Relaxed point defects in Cd2SnSiAs4 (I-4)

Each is one defect in a periodic cell, named by the atoms that it adds and removes. Nearby atoms may have rearranged, and its site needn't be the most stable one. Unless it was free, the lattice is the bulk crystal's, which may come from another functional.

Ge in place of one As atom (As47Cd24GeSi12Sn12, charge -1), relaxed in r2SCAN+rVV10:
96
Lattice="-9.0007 -9.0007 -5.7235 9.0007 -9.0007 -5.7235 6.0004 -6.0004 11.447" pbc="T T T"
Cd 0.004 -17.996 -11.444
As 1.633 -16.617 -9.91
Cd -0.01 -15.013 -8.552
As 1.591 -19.359 -7.26
As 1.64 -13.369 -7.256
As -4.367 -13.373 -7.248
Cd 2.984 -20.974 -5.733
Sn 0.056 -17.939 -5.675
Cd -2.968 -15.012 -5.726
Cd 2.966 -15.028 -5.698
Sn 0.003 -12.029 -5.723
Sn 6.013 -12.003 -5.712
Cd -2.994 -9.007 -5.726
Cd 2.996 -9.008 -5.728
As 4.636 -19.624 -4.188
Ge 1.429 -16.363 -4.169
As -1.376 -13.608 -4.181
As 4.639 -13.627 -4.217
As -4.639 -10.375 -4.204
As 1.367 -10.395 -4.204
As 7.365 -10.369 -4.199
As -1.355 -7.619 -4.208
As 4.621 -7.634 -4.2
Cd 2.983 -17.981 -2.906
Si 0.021 -15.004 -2.87
Si 5.997 -14.996 -2.857
Cd -3.008 -11.993 -2.864
Cd 2.994 -12.03 -2.862
Cd 8.997 -11.996 -2.869
Si -6.005 -9.008 -2.853
Si 0.007 -9.006 -2.869
Si 5.992 -8.999 -2.858
Cd -2.996 -6.002 -2.871
Cd 3.006 -6 -2.864
As 4.62 -22.359 -1.522
As 4.636 -16.38 -1.522
As -1.381 -16.347 -1.524
As 1.365 -13.621 -1.5
As 7.388 -13.63 -1.533
As -1.38 -10.361 -1.525
As 4.617 -10.388 -1.537
As 7.386 -7.671 -1.519
As -4.619 -7.622 -1.541
As 1.387 -7.641 -1.527
As -1.376 -4.365 -1.533
Cd 0.004 -17.999 -0.026
Cd 6.003 -18.004 0.019
Sn 3.003 -15.001 -0.02
Sn 9.005 -14.986 -0.003
Cd -0.004 -11.99 0.019
Cd 6.003 -12.009 0.006
Sn -3.018 -8.999 -0.009
Sn 3.019 -9.004 -0.005
Cd -0.005 -6.009 0
Sn 3.011 -3.009 -0.001
As 4.364 -19.395 1.531
As 1.638 -16.623 1.512
As 7.643 -16.606 1.519
As -1.637 -13.391 1.529
As 4.359 -13.39 1.524
As 10.366 -13.368 1.529
As 1.639 -10.604 1.532
As 7.647 -10.625 1.492
As -1.648 -7.384 1.526
As 4.378 -7.382 1.527
As 1.631 -4.625 1.519
Si 3.002 -18.001 2.856
Si 8.997 -17.991 2.857
Cd 0.007 -15.007 2.856
Cd 5.997 -15.003 2.861
Cd 11.989 -14.991 2.873
Si -2.993 -12.002 2.862
Si 3.007 -11.996 2.859
Si 8.991 -11.989 2.861
Cd -0.004 -8.993 2.866
Cd 6.037 -9.005 2.851
Si 3.008 -5.997 2.857
As 4.39 -16.647 4.199
As 10.388 -16.648 4.205
As 1.625 -13.363 4.195
As 7.623 -13.376 4.19
As -1.617 -10.633 4.205
As 4.394 -10.632 4.192
As 10.4 -10.639 4.188
As 1.625 -7.359 4.198
As 4.374 -4.628 4.209
Sn -0.002 -12.007 5.729
Sn 6.015 -12.002 5.714
Sn 11.981 -12.009 5.73
Cd 3.004 -9.004 5.722
Sn 5.997 -6.011 5.723
As 1.362 -10.377 7.247
As 7.373 -10.376 7.244
As 4.618 -7.613 7.261
Si 6.002 -8.997 8.579
As 7.386 -7.639 9.925

Ge in place of one As atom (As47Cd24GeSi12Sn12, charge +1), relaxed in r2SCAN+rVV10:
96
Lattice="-9.0007 -9.0007 -5.7235 9.0007 -9.0007 -5.7235 6.0004 -6.0004 11.447" pbc="T T T"
As 1.616 -16.603 -9.929
Cd -0.026 -15.006 -8.589
As 1.575 -19.353 -7.258
As -4.384 -13.361 -7.249
As 1.599 -13.41 -7.203
Sn 0.007 -17.977 -5.673
Cd 3.077 -15.054 -5.691
Sn -0.02 -12 -5.707
Sn 6.001 -11.98 -5.746
Cd -3.012 -9.003 -5.715
Cd 2.985 -8.988 -5.715
As 4.645 -19.647 -4.226
Ge 1.354 -16.309 -4.164
As -1.384 -13.625 -4.191
As 4.642 -13.586 -4.206
As -4.657 -10.378 -4.198
As 1.361 -10.378 -4.199
As 7.358 -10.371 -4.207
As -1.369 -7.623 -4.2
As 4.638 -7.581 -4.23
Cd 3.101 -17.993 -2.903
Si 6.01 -14.976 -2.89
Cd -3.019 -11.985 -2.865
Cd 2.982 -12.006 -2.86
Cd 8.987 -11.995 -2.873
Si -6.029 -9.001 -2.867
Si -0.001 -8.998 -2.855
Si 5.998 -8.979 -2.882
Cd -2.996 -5.988 -2.884
Cd 2.996 -6.001 -2.858
Si -0.03 -14.965 -2.78
As 4.598 -10.346 -1.559
As -4.61 -7.645 -1.562
As 4.603 -22.353 -1.532
As -1.421 -16.351 -1.488
As 4.606 -16.31 -1.537
As 1.353 -13.578 -1.476
As 7.37 -13.632 -1.531
As -1.382 -10.372 -1.529
As 1.379 -7.634 -1.526
As 7.376 -7.638 -1.527
As -1.386 -4.365 -1.531
Sn 2.988 -20.946 -0.051
Cd 5.976 -17.999 -0.023
Sn 2.975 -14.971 0.014
Sn 8.988 -14.994 -0.003
Cd 5.956 -12.001 -0.046
Cd 11.969 -11.99 -0.041
Sn -2.999 -8.999 -0.016
Sn 3.002 -8.995 0
Cd -0.004 -5.997 -0.007
Cd 5.992 -6.012 -0.009
Sn 2.988 -3 -0.001
Cd -0.017 -11.958 0.058
As 4.359 -19.365 1.518
As 1.629 -16.615 1.523
As 7.611 -16.623 1.521
As -1.634 -13.39 1.537
As 4.365 -13.368 1.533
As 10.351 -13.365 1.513
As 7.578 -10.629 1.486
As -1.64 -7.378 1.512
As 4.362 -7.377 1.528
As 1.619 -4.614 1.522
As 1.639 -10.591 1.55
Si 8.967 -11.974 2.817
Si 2.996 -17.991 2.867
Si 8.981 -18.024 2.874
Cd 0.005 -15.003 2.87
Cd 6.006 -14.988 2.864
Cd 11.965 -14.988 2.87
Si -2.992 -12.009 2.865
Si 2.997 -11.987 2.875
Cd -0.01 -8.98 2.869
Cd 6.002 -8.992 2.86
Si 2.991 -5.99 2.855
As 10.341 -10.547 4.115
As 4.382 -16.624 4.195
As 10.35 -16.63 4.199
As 1.618 -13.361 4.203
As 7.63 -13.341 4.202
As -1.627 -10.623 4.191
As 4.38 -10.622 4.204
As 1.613 -7.349 4.197
As 4.37 -4.624 4.188
Cd 14.991 -14.996 5.72
Sn -0.005 -11.994 5.719
Sn 5.993 -11.996 5.724
Cd 2.995 -8.981 5.72
Cd 8.973 -8.983 5.74
Sn 5.963 -5.984 5.747
As 1.359 -10.37 7.243
As 7.357 -10.381 7.258
As 4.607 -7.607 7.269
Si 5.991 -8.986 8.59
As 7.376 -7.628 9.92

Ge in place of one As atom (As47Cd24GeSi12Sn12, atomic moments summing to 0.5 μB), relaxed in r2SCAN+rVV10:
96
Lattice="-9.0007 -9.0007 -5.7235 9.0007 -9.0007 -5.7235 6.0004 -6.0004 11.447" pbc="T T T"
As 1.623 -16.61 -9.919
Cd -0.025 -15.012 -8.573
As 1.587 -19.362 -7.259
As -4.379 -13.368 -7.25
As 1.617 -13.406 -7.216
Sn 0.011 -17.97 -5.696
Cd 3.061 -15.047 -5.697
Sn -0.012 -12.014 -5.714
Sn 6.007 -11.989 -5.731
Cd -3.006 -9.005 -5.723
Cd 2.987 -9.002 -5.72
As 4.647 -19.639 -4.217
Ge 1.374 -16.351 -4.173
As -1.391 -13.61 -4.188
As 4.644 -13.601 -4.194
As -4.652 -10.378 -4.205
As 1.357 -10.387 -4.202
As 7.364 -10.371 -4.201
As -1.364 -7.624 -4.204
As 4.627 -7.602 -4.223
Cd 3.068 -17.983 -2.906
Si 6.008 -14.987 -2.864
Cd -3.018 -11.988 -2.865
Cd 2.981 -12.01 -2.857
Cd 8.998 -11.999 -2.871
Si -6.022 -9.008 -2.863
Si 0.001 -9.003 -2.86
Si 5.99 -8.987 -2.876
Cd -2.996 -5.996 -2.88
Cd 2.997 -6.002 -2.859
Si -0.018 -14.977 -2.829
As -4.607 -7.648 -1.557
As 4.614 -22.359 -1.528
As -1.401 -16.351 -1.51
As 4.621 -16.339 -1.518
As 1.352 -13.597 -1.493
As 7.384 -13.631 -1.526
As -1.379 -10.371 -1.528
As 4.607 -10.363 -1.546
As 7.37 -7.652 -1.531
As 1.382 -7.639 -1.527
As -1.381 -4.369 -1.53
Cd 5.997 -23.993 0.001
Sn 2.995 -20.972 -0.025
Cd 5.988 -18 0.001
Sn 2.979 -14.979 0.003
Sn 9.001 -14.997 0.005
Cd -0.013 -11.974 0.04
Cd 5.979 -12.003 -0.016
Cd 11.975 -11.986 -0.023
Sn -2.998 -9.002 -0.013
Sn 3.006 -8.999 0
Cd -0.001 -6.006 -0.004
Cd 6.005 -6.01 -0.005
Sn 2.995 -3.005 -0.004
As 4.36 -19.378 1.527
As 1.631 -16.62 1.52
As 7.628 -16.622 1.532
As -1.638 -13.391 1.535
As 4.357 -13.375 1.531
As 10.359 -13.37 1.525
As 1.637 -10.598 1.542
As 7.611 -10.623 1.495
As -1.641 -7.381 1.521
As 4.366 -7.379 1.528
As 1.629 -4.622 1.519
Si 8.981 -11.979 2.84
Si 2.997 -17.995 2.864
Si 8.989 -18.018 2.877
Cd 0.002 -15.007 2.863
Cd 5.999 -14.993 2.865
Cd 11.982 -14.993 2.869
Si -2.994 -12.003 2.865
Si 2.997 -11.99 2.872
Cd -0.009 -8.989 2.871
Cd 6.012 -8.999 2.857
Si 2.998 -5.996 2.861
As 10.371 -10.583 4.148
As 4.384 -16.635 4.197
As 10.367 -16.637 4.201
As 1.617 -13.365 4.199
As 7.629 -13.355 4.198
As -1.624 -10.629 4.2
As 4.384 -10.626 4.2
As 1.618 -7.359 4.2
As 4.372 -4.626 4.198
Sn -0.007 -12.003 5.725
Sn 5.999 -12 5.721
Cd 2.996 -8.997 5.724
Cd 8.985 -8.99 5.721
Sn 5.978 -5.996 5.736
As 1.356 -10.379 7.246
As 7.362 -10.38 7.25
As 4.618 -7.614 7.262
Si 5.997 -8.994 8.587
As 7.378 -7.632 9.922

Bi in place of one Sn atom (As48BiCd24Si12Sn11, charge +1), relaxed in r2SCAN+rVV10:
96
Lattice="-9.0007 -9.0007 -5.7235 9.0007 -9.0007 -5.7235 6.0004 -6.0004 11.447" pbc="T T T"
As 1.632 -16.622 -9.943
Cd 0.032 -14.978 -8.622
As 1.676 -19.432 -7.332
As -4.384 -13.374 -7.258
As 1.62 -13.363 -7.249
Cd 3.017 -14.987 -5.74
Sn 0.003 -11.998 -5.724
Sn 6.001 -12.019 -5.737
Cd 2.996 -9.018 -5.721
As 4.639 -19.617 -4.204
As -1.371 -13.618 -4.207
As 4.629 -13.617 -4.192
As -4.632 -10.398 -4.205
As 1.362 -10.385 -4.193
As 7.361 -10.382 -4.219
As -1.374 -7.624 -4.199
As 4.623 -7.608 -4.203
As 1.424 -16.331 -4.115
Si 6.002 -15.005 -2.869
Cd -2.998 -12.001 -2.857
Cd 2.998 -11.999 -2.861
Cd 8.964 -12.029 -2.903
Si -5.974 -8.977 -2.897
Si -0.003 -9 -2.864
Si 5.97 -9.027 -2.894
Cd -2.998 -6 -2.869
Cd 2.988 -6.002 -2.857
Cd 3.025 -18.038 -2.82
Si -0.026 -14.971 -2.832
As 7.325 -7.579 -1.606
As 4.628 -22.372 -1.536
As -1.38 -16.366 -1.508
As 4.623 -16.36 -1.522
As 1.392 -13.632 -1.516
As 7.385 -13.649 -1.522
As -1.375 -10.374 -1.531
As 4.621 -10.372 -1.516
As -4.614 -7.639 -1.522
As 1.38 -7.641 -1.526
As -1.374 -4.376 -1.532
Cd 6 -18.007 0.002
Sn 3.001 -15.009 0.013
Sn 9.003 -15.019 0
Cd -0.005 -11.997 0.01
Cd 5.988 -12.031 -0.012
Sn -2.987 -9.007 -0.004
Sn 2.99 -9.006 -0.002
Bi 9.001 -9.004 0.001
Cd 0.001 -6.009 -0.001
Cd 5.978 -5.989 0.018
Sn 2.999 -3.002 -0.016
As 4.353 -19.384 1.523
As 1.634 -16.625 1.53
As 7.627 -16.624 1.524
As -1.634 -13.382 1.531
As 4.367 -13.389 1.535
As 10.361 -13.386 1.523
As 1.631 -10.619 1.525
As -1.635 -7.385 1.523
As 4.352 -7.381 1.521
As 1.64 -4.619 1.515
As 7.569 -10.671 1.61
Si 3 -18.001 2.868
Si 9 -18 2.858
Cd 0.002 -15.002 2.86
Cd 5.996 -15.014 2.865
Cd 12.003 -15.006 2.865
Si -2.996 -11.996 2.86
Si 2.997 -12.001 2.856
Si 9.018 -12.03 2.897
Cd -0.002 -9.001 2.86
Cd 5.963 -8.963 2.905
Si 2.994 -6 2.864
As 4.381 -16.641 4.205
As 10.384 -16.641 4.196
As 1.623 -13.369 4.192
As 7.606 -13.376 4.209
As 4.38 -10.652 4.205
As -1.617 -10.633 4.198
As 10.376 -10.637 4.22
As 1.622 -7.374 4.195
As 4.387 -4.638 4.191
Cd 3.003 -15.001 5.721
Sn 0.01 -11.994 5.714
Sn 6 -12.002 5.74
Sn 12.014 -12.015 5.717
Cd 3 -9.003 5.726
Cd 8.995 -9.001 5.742
Sn 5.996 -5.995 5.736
Cd 3.019 -3.022 5.745
As 1.365 -10.382 7.25
As 4.629 -7.62 7.247
As 7.364 -10.382 7.255
Si 5.997 -8.999 8.582
As 7.386 -7.638 9.911
Cd 6.005 -6.008 11.432

Bi in place of one Sn atom (As48BiCd24Si12Sn11, charge -1), relaxed in r2SCAN+rVV10:
96
Lattice="-9.0007 -9.0007 -5.7235 9.0007 -9.0007 -5.7235 6.0004 -6.0004 11.447" pbc="T T T"
As 1.664 -16.652 -9.924
Cd 0.005 -14.994 -8.642
As 1.72 -19.482 -7.411
As -4.39 -13.379 -7.262
As 1.614 -13.393 -7.253
Cd 3.001 -15.013 -5.708
Sn -5.994 -12 -5.744
Sn -0.019 -12.042 -5.725
Sn 6.01 -11.991 -5.725
Cd 2.961 -9.095 -5.715
Cd 8.994 -8.993 -5.712
As -4.551 -10.384 -4.29
As 4.553 -7.639 -4.263
As 4.609 -19.62 -4.187
As -1.369 -13.651 -4.183
As 4.644 -13.611 -4.208
As 1.337 -10.446 -4.174
As 7.337 -10.351 -4.2
As -1.376 -7.632 -4.181
As 1.437 -16.292 -4.075
Si 5.998 -14.991 -2.859
Cd -3.012 -12.026 -2.872
Cd 8.995 -12.023 -2.941
Si -5.939 -9.074 -2.919
Si -0.011 -9.031 -2.857
Si 5.948 -8.941 -2.9
Cd 2.986 -6.003 -2.876
Cd 3.001 -17.998 -2.812
Si 0.052 -14.951 -2.809
Cd 3.013 -12.019 -2.831
Cd -3.024 -6.022 -2.844
As 7.29 -7.54 -1.656
As 4.603 -22.369 -1.516
As -1.352 -16.354 -1.522
As 4.634 -16.349 -1.499
As 7.392 -13.626 -1.543
As -1.401 -10.383 -1.515
As 4.635 -10.358 -1.537
As -4.643 -7.663 -1.53
As 1.378 -7.658 -1.541
As -1.393 -4.375 -1.532
As 1.372 -13.573 -1.437
Cd 6.014 -18.004 -0.006
Sn 2.979 -15.009 0.018
Sn 9.004 -14.995 -0.002
Cd 5.996 -12.015 -0.004
Cd 11.98 -12.003 -0.001
Sn -3.024 -9.011 0
Sn 3.011 -9.006 -0.007
Bi 8.99 -9.032 -0.004
Cd -0.018 -6.034 -0.025
Cd 5.988 -6.012 -0.002
Cd -0.024 -11.966 0.063
As 4.344 -19.376 1.481
As 1.612 -16.637 1.524
As 7.641 -16.626 1.518
As -1.664 -13.388 1.539
As 4.344 -13.384 1.52
As 10.331 -13.366 1.539
As 1.638 -10.589 1.546
As -1.651 -7.39 1.524
As 4.371 -7.397 1.539
As 1.643 -4.656 1.474
As 7.496 -10.723 1.678
Cd 5.99 -15.001 2.832
Si 2.992 -18.015 2.85
Si 8.988 -18.02 2.865
Cd -0.021 -15.015 2.857
Cd 11.978 -14.987 2.856
Si 8.911 -12.055 2.911
Si -3.025 -12.002 2.87
Si 2.993 -11.997 2.864
Cd -0.013 -8.993 2.871
Cd 5.968 -8.999 2.94
Si 2.999 -6.004 2.856
As 4.408 -16.664 4.157
As 10.382 -16.658 4.182
As 1.614 -13.381 4.172
As -1.62 -10.65 4.195
As 4.339 -10.654 4.249
As 10.343 -10.665 4.178
As 1.616 -7.368 4.198
As 4.372 -4.646 4.207
As 7.593 -13.455 4.257
Cd 3.059 -14.992 5.653
Sn 0.001 -12.028 5.715
Sn 5.989 -12.027 5.734
Sn 11.957 -12.009 5.714
Cd 8.996 -9.022 5.711
Sn 6.005 -6.015 5.713
Cd 2.971 -8.994 5.755
As 7.348 -10.384 7.245
As 1.35 -10.401 7.252
As 4.624 -7.609 7.256
Si 5.985 -9.003 8.585
As 7.358 -7.637 9.924

Bi in place of one Sn atom (As48BiCd24Si12Sn11, atomic moments summing to 0.5 μB), relaxed in r2SCAN+rVV10:
96
Lattice="-9.0007 -9.0007 -5.7235 9.0007 -9.0007 -5.7235 6.0004 -6.0004 11.447" pbc="T T T"
As 1.652 -16.635 -9.937
Cd 0.024 -14.981 -8.639
As 1.697 -19.458 -7.367
As -4.391 -13.37 -7.261
As 1.616 -13.372 -7.255
Cd 3.009 -14.989 -5.729
Sn -6.001 -11.995 -5.743
Sn -0.01 -12.02 -5.724
Sn 6.004 -11.998 -5.733
Cd 2.972 -9.063 -5.721
As -4.592 -10.384 -4.251
As 4.629 -19.616 -4.194
As -1.369 -13.635 -4.196
As 4.64 -13.608 -4.202
As 1.348 -10.418 -4.181
As 7.346 -10.36 -4.211
As -1.374 -7.626 -4.187
As 4.58 -7.628 -4.241
As 1.44 -16.305 -4.095
Si 5.997 -14.996 -2.863
Cd -3.005 -12.012 -2.87
Cd 8.975 -12.022 -2.923
Si -5.959 -9.024 -2.904
Si -0.007 -9.015 -2.857
Si 5.958 -8.974 -2.897
Cd -3.014 -6.009 -2.854
Cd 2.986 -6.001 -2.871
Cd 3.012 -18.023 -2.817
Si 0.017 -14.959 -2.82
Cd 3.008 -12.007 -2.842
As 7.303 -7.543 -1.639
As 4.61 -22.367 -1.526
As -1.363 -16.355 -1.514
As 4.626 -16.354 -1.512
As 1.376 -13.595 -1.474
As 7.388 -13.637 -1.537
As -1.391 -10.377 -1.523
As 4.632 -10.36 -1.528
As -4.633 -7.646 -1.527
As 1.38 -7.647 -1.535
As -1.385 -4.372 -1.531
Cd 6.009 -18 -0.005
Sn 2.987 -15.005 0.011
Sn 9.003 -15.003 -0.001
Cd -0.016 -11.975 0.041
Cd 5.987 -12.026 -0.014
Sn -3.008 -9.004 -0.005
Sn 3.003 -9.005 -0.006
Bi 8.991 -9.008 -0.005
Cd -0.009 -6.02 -0.014
Cd 5.974 -5.995 0.01
As 4.349 -19.376 1.496
As 1.624 -16.627 1.526
As 7.636 -16.621 1.521
As -1.651 -13.382 1.533
As 4.352 -13.386 1.525
As 10.348 -13.373 1.528
As 1.639 -10.601 1.538
As -1.645 -7.384 1.521
As 4.36 -7.389 1.532
As 1.64 -4.633 1.494
As 7.528 -10.698 1.637
Cd 5.992 -15.005 2.846
Si 2.996 -18.006 2.857
Si 8.996 -18.006 2.86
Cd -0.011 -15.006 2.855
Cd 11.99 -14.994 2.856
Si -3.011 -11.998 2.868
Si 2.997 -11.997 2.864
Si 8.962 -12.041 2.899
Cd -0.009 -8.994 2.862
Cd 5.971 -8.978 2.921
Si 2.996 -5.997 2.862
As 4.394 -16.652 4.178
As 10.383 -16.645 4.184
As 1.618 -13.373 4.181
As 7.602 -13.417 4.231
As 10.355 -10.651 4.196
As -1.619 -10.638 4.193
As 4.361 -10.647 4.226
As 1.617 -7.367 4.195
As 4.383 -4.64 4.197
Cd 3.033 -14.993 5.684
Cd 14.997 -14.997 5.72
Sn 0.004 -12.009 5.711
Sn 5.994 -12.016 5.734
Sn 11.979 -12.01 5.716
Cd 2.983 -8.996 5.738
Cd 8.995 -9.01 5.727
Sn 5.999 -6.004 5.724
Cd 3.007 -3.011 5.735
As 1.357 -10.391 7.248
As 7.352 -10.382 7.248
As 4.626 -7.614 7.25
Si 5.99 -8.999 8.585
As 7.368 -7.632 9.915

Ag in place of one Cd atom (AgAs48Cd23Si12Sn12, charge -1), relaxed in r2SCAN+rVV10:
96
Lattice="-9.0007 -9.0007 -5.7235 9.0007 -9.0007 -5.7235 6.0004 -6.0004 11.447" pbc="T T T"
Cd 0.026 -17.978 -11.409
As 1.594 -16.583 -9.855
Ag -0.009 -15.002 -8.582
As -4.369 -13.362 -7.251
As 1.584 -13.406 -7.319
As 1.625 -19.364 -7.247
Cd 2.978 -14.979 -5.76
Sn 0.033 -12.029 -5.754
Sn -5.991 -12.007 -5.73
Sn 6.003 -11.998 -5.717
Cd -2.999 -9.01 -5.731
Cd 3.007 -9.007 -5.713
As 4.63 -19.622 -4.198
As 1.365 -16.386 -4.216
As -1.364 -13.621 -4.216
As 4.629 -13.63 -4.21
As -4.633 -10.39 -4.199
As 1.356 -10.387 -4.203
As 7.356 -10.376 -4.197
As -1.371 -7.618 -4.201
As 4.64 -7.621 -4.206
Cd 2.992 -17.997 -2.865
Si 0.001 -15.003 -2.88
Si 5.998 -15.002 -2.864
Cd -2.993 -12.01 -2.876
Cd 2.996 -12.006 -2.873
Cd 8.998 -11.991 -2.861
Si -6.012 -8.997 -2.885
Si 0.003 -8.999 -2.866
Cd -3.013 -6.001 -2.863
Cd 3.014 -6.002 -2.862
Si 6.004 -8.989 -2.844
As 7.42 -7.606 -1.588
As 4.622 -22.364 -1.51
As -1.377 -16.369 -1.535
As 4.628 -16.376 -1.522
As 1.38 -13.642 -1.532
As 7.386 -13.64 -1.528
As -1.377 -10.37 -1.533
As 4.616 -10.379 -1.535
As -4.624 -7.65 -1.526
As 1.387 -7.637 -1.524
As -1.383 -4.367 -1.529
Sn 3.029 -20.973 0.032
Cd 5.974 -18.029 0.038
Sn -2.996 -15.003 -0.002
Sn 2.999 -15.009 -0.004
Sn 8.999 -15.008 0.006
Cd -0.001 -12.007 0
Cd 6.004 -12.003 0.002
Cd 11.995 -12 -0.002
Sn -3.003 -9.007 -0.006
Sn 3.008 -9.009 -0.002
Sn 8.976 -8.98 -0.032
Cd -0.003 -6.005 0.001
Cd 6.029 -6.031 -0.032
As 1.623 -16.613 1.526
As 7.641 -16.63 1.524
As -1.641 -13.378 1.531
As 4.367 -13.388 1.524
As 10.365 -13.383 1.528
As 1.628 -10.617 1.527
As 7.641 -10.617 1.518
As -1.638 -7.388 1.526
As 4.366 -7.376 1.517
As 1.629 -4.615 1.523
As 4.401 -19.419 1.591
Si 3.009 -18.005 2.838
Si 8.998 -18.012 2.881
Cd -0.004 -14.998 2.87
Cd 6.002 -15.015 2.864
Cd 12.005 -14.991 2.878
Si -3.004 -11.996 2.873
Si 3 -12.003 2.858
Si 8.998 -11.999 2.861
Cd -0.011 -9.008 2.876
Cd 5.998 -9.004 2.854
Si 2.999 -5.999 2.857
As 4.383 -16.65 4.201
As 10.391 -16.636 4.199
As 1.619 -13.358 4.201
As 7.626 -13.376 4.197
As -1.618 -10.641 4.217
As 4.381 -10.638 4.199
As 10.39 -10.649 4.198
As 1.621 -7.367 4.196
As 4.383 -4.637 4.197
Sn 6.007 -12.005 5.721
Cd 2.993 -9.007 5.732
Cd 9.006 -9.006 5.718
Sn -0.025 -12.037 5.754
As 1.354 -10.382 7.243
As 4.63 -7.615 7.249
As 7.367 -10.381 7.252
Si 6 -8.997 8.586
As 7.375 -7.634 9.933

Ag in place of one Cd atom (AgAs48Cd23Si12Sn12, atomic moments summing to 0.6 μB), relaxed in r2SCAN+rVV10:
96
Lattice="-9.0007 -9.0007 -5.7235 9.0007 -9.0007 -5.7235 6.0004 -6.0004 11.447" pbc="T T T"
Cd 0.01 -17.981 -11.402
As 1.601 -16.599 -9.829
Ag -0.003 -14.999 -8.58
As 1.601 -13.389 -7.339
As 1.635 -19.382 -7.247
As -4.383 -13.358 -7.241
Sn 0.006 -17.987 -5.76
Cd -2.974 -15.022 -5.763
Cd 2.971 -14.992 -5.762
Sn 0.01 -12.023 -5.765
Sn 6.009 -12.014 -5.727
Cd -2.998 -8.995 -5.709
As 4.633 -19.624 -4.192
As 1.368 -16.381 -4.213
As -1.363 -13.628 -4.223
As 4.621 -13.634 -4.211
As -4.627 -10.387 -4.198
As 1.368 -10.394 -4.216
As 7.355 -10.392 -4.194
As -1.362 -7.613 -4.193
As 4.621 -7.626 -4.205
Cd 2.995 -18 -2.868
Si -0.001 -15.006 -2.874
Si 5.99 -15.018 -2.861
Cd -2.988 -12.015 -2.872
Cd 2.997 -12.009 -2.867
Cd 9 -12.006 -2.86
Si -5.992 -9.014 -2.86
Si 0.001 -9.014 -2.873
Si 5.986 -9.009 -2.866
Cd -3.007 -6.006 -2.857
Cd 3.004 -6.001 -2.855
As 7.41 -7.62 -1.612
As 4.629 -22.364 -1.503
As -1.377 -16.373 -1.531
As 4.615 -16.387 -1.508
As 1.381 -13.643 -1.531
As 7.371 -13.636 -1.531
As -1.378 -10.376 -1.531
As 4.624 -10.383 -1.522
As -4.613 -7.653 -1.514
As 1.384 -7.65 -1.533
As -1.375 -4.374 -1.531
Sn 3.025 -20.995 0.044
Cd 5.992 -18.035 0.045
Sn -2.99 -15.006 0.002
Sn 2.999 -15.001 0.005
Sn 9.009 -14.999 -0.017
Cd 0.002 -12.008 0.002
Cd 6.004 -12.006 0.019
Sn -2.991 -9.012 0.008
Sn 3 -9.014 -0.004
Cd 0.001 -6.014 -0.001
Sn 3 -3.008 0.015
As 1.626 -16.617 1.525
As 7.646 -16.611 1.515
As -1.636 -13.379 1.533
As 4.357 -13.382 1.539
As 10.37 -13.391 1.531
As 1.625 -10.619 1.531
As 7.651 -10.609 1.516
As -1.63 -7.39 1.533
As 4.377 -7.388 1.505
As 1.629 -4.63 1.527
As 4.387 -19.402 1.622
Si 2.993 -17.982 2.875
Si 9.013 -17.992 2.852
Cd -0.003 -14.997 2.872
Cd 6.006 -14.999 2.863
Cd 12.009 -14.994 2.883
Si -2.998 -11.998 2.875
Si 2.99 -11.998 2.873
Si 9.02 -11.989 2.863
Cd -0.003 -9.008 2.882
Cd 6.005 -9.006 2.853
Si 3.016 -6.002 2.851
As 4.378 -16.621 4.207
As 10.386 -16.641 4.209
As 1.612 -13.368 4.217
As 7.622 -13.351 4.189
As -1.617 -10.643 4.225
As 4.391 -10.638 4.195
As 10.403 -10.632 4.216
As 1.636 -7.37 4.19
As 4.393 -4.64 4.198
Cd 8.994 -14.998 5.713
Sn 6.007 -11.994 5.731
Cd 3.012 -9.003 5.721
Cd 9.002 -9.005 5.727
Cd 3.008 -3.012 5.733
Sn -0.015 -12.016 5.772
As 1.377 -10.373 7.243
As 7.368 -10.372 7.265
As 4.631 -7.611 7.253
Si 5.999 -8.985 8.596
As 7.385 -7.627 9.947

Sb in place of one Si atom (As24Cd12SbSi5Sn6, charge -1), relaxed in r2SCAN+rVV10:
48
Lattice="3.0002 -9.0007 -5.7235 3.0002 9.0007 -5.7235 9.0007 -3.0002 5.7235" pbc="T T T"
Si 8.989 -0.066 -8.61
Cd 5.995 3.015 -8.57
Cd 5.98 -3.059 -8.477
As 4.35 -4.663 -7.173
As 7.639 -1.432 -7.236
As 4.386 1.351 -7.24
Sn 5.995 -6.155 -5.768
Sn 5.968 -0.094 -5.761
Sn 11.986 -0.016 -5.725
Cd 3.002 8.939 -5.691
Cd 8.887 -2.938 -5.502
As 7.573 1.347 -4.348
As 4.484 4.462 -4.323
As 7.265 -4.465 -4.174
As 4.581 -1.615 -4.153
As 4.594 -7.659 -4.144
As 13.403 -4.413 -4.102
As 10.651 -1.595 -4.113
Sb 6.908 3.766 -3.652
Cd 9.088 -5.988 -2.978
Si 5.958 -3.034 -2.866
Si 12.005 -3.022 -2.837
Cd 9.01 -0.092 -2.682
Cd 3.161 0.18 -2.741
As 7.489 -7.703 -1.675
As 1.353 -1.51 -1.687
As 4.75 1.911 -1.635
As 10.686 -10.334 -1.465
As 4.575 -4.361 -1.496
As 10.582 -4.358 -1.515
As 7.268 -1.639 -1.451
As 10.616 1.673 -1.526
As 7.48 4.556 -1.216
Cd 6.099 -6.121 -0.183
Sn 2.854 -2.91 -0.114
Cd 5.725 0.086 -0.083
Cd 11.966 -5.986 0.025
Sn 8.941 -2.994 0.022
Cd 11.916 -0.065 -0.039
Sn 9.048 2.99 0.069
As 7.619 1.303 1.444
As 10.336 -7.391 1.532
As 7.565 -4.652 1.494
As 4.333 -1.461 1.528
As 10.345 -1.411 1.562
Si 8.972 -5.981 2.816
Si 9.004 0.026 2.858
Cd 6.086 -2.947 2.984
